Relaxed crystal structures

SmSF (P4/nmm), relaxed in PBE:
{"group": "P4/nmm", "origin": 2, "cell": {"a": 3.889, "c": 6.945}, "sites": [["Sm", "2c", 0.25, 0.25, 0.2292], ["S", "2c", 0.25, 0.25, 0.6453], ["F", "2a", 0.75, 0.25, 0]]}

LuSF (P-3m1), relaxed in PBE:
{"group": "P-3m1", "cell": {"a": 3.954, "c": 16.623}, "sites": [["Lu", "1a", 0, 0, 0], ["Lu", "1b", 0, 0, 0.5], ["Lu", "2d", "1/3", "2/3", 0.2502], ["S", "2d", "1/3", "2/3", 0.0864], ["S", "2d", "1/3", "2/3", 0.4139], ["F", "2c", 0, 0, 0.2723], ["F", "2d", "1/3", "2/3", 0.7718]]}

Eu3S2F4 (I4/mmm), relaxed in PBE:
{"group": "I4/mmm", "cell": {"a": 3.993, "c": 19.727}, "sites": [["Eu", "2a", 0, 0, 0], ["Eu", "4e", 0, 0, 0.3408], ["S", "4e", 0, 0, 0.1954], ["F", "8g", 0, 0.5, 0.0689]]}

ZrSF (P4/nmm), relaxed in PBE:
{"group": "P4/nmm", "origin": 2, "cell": {"a": 3.581, "c": 6.827}, "sites": [["Zr", "2c", 0.25, 0.25, 0.2446], ["S", "2c", 0.25, 0.25, 0.6348], ["F", "2a", 0.75, 0.25, 0]]}

ScSF (P4/nmm), no spin, relaxed in PBE:
{"group": "P4/nmm", "origin": 2, "cell": {"a": 3.558, "c": 6.611}, "sites": [["Sc", "2c", 0.25, 0.25, 0.2255], ["S", "2c", 0.25, 0.25, 0.6363], ["F", "2a", 0.75, 0.25, 0]]}

Ti2SF (P63/mmc), relaxed in PBE:
{"group": "P6_3/mmc", "cell": {"a": 3.118, "c": 13.093}, "sites": [["Ti", "4f", "1/3", "2/3", 0.1304], ["S", "2d", "1/3", "2/3", 0.75], ["F", "2a", 0, 0, 0]]}

Ti2SF (P-6m2), relaxed in PBE:
{"group": "P-6m2", "cell": {"a": 3.198, "c": 7.09}, "sites": [["Ti", "2g", 0, 0, 0.2791], ["S", "1d", "1/3", "2/3", 0.5], ["F", "1a", 0, 0, 0]]}

Ti2S2F (I4/mmm), relaxed in PBE:
{"group": "I4/mmm", "cell": {"a": 3.471, "c": 12.687}, "sites": [["Ti", "4e", 0, 0, 0.1602], ["S", "4e", 0, 0, 0.3546], ["F", "2a", 0, 0, 0]]}

Mo2SF (P-6m2), relaxed in PBE:
{"group": "P-6m2", "cell": {"a": 3.044, "c": 7.288}, "sites": [["Mo", "2g", 0, 0, 0.2818], ["S", "1d", "1/3", "2/3", 0.5], ["F", "1a", 0, 0, 0]]}

CeSF (P4/nmm), relaxed in PBE:
{"group": "P4/nmm", "origin": 2, "cell": {"a": 3.974, "c": 7.022}, "sites": [["Ce", "2c", 0.25, 0.25, 0.2336], ["S", "2c", 0.25, 0.25, 0.6475], ["F", "2a", 0.75, 0.25, 0]]}

Nb2S2F (I4/mmm), relaxed in PBE:
{"group": "I4/mmm", "cell": {"a": 3.482, "c": 12.775}, "sites": [["Nb", "4e", 0, 0, 0.1713], ["S", "4e", 0, 0, 0.368], ["F", "2a", 0, 0, 0]]}

Nb2S2F (C2/m), no spin, relaxed in PBE:
{"group": "I2/m", "cell": {"a": 3.867, "b": 3.357, "c": 12.689, "beta": 95.78}, "sites": [["Nb", "4i", 0.0938, 0, 0.1698], ["S", "4i", -0.0498, 0, 0.3568], ["F", "2a", 0, 0, 0]]}
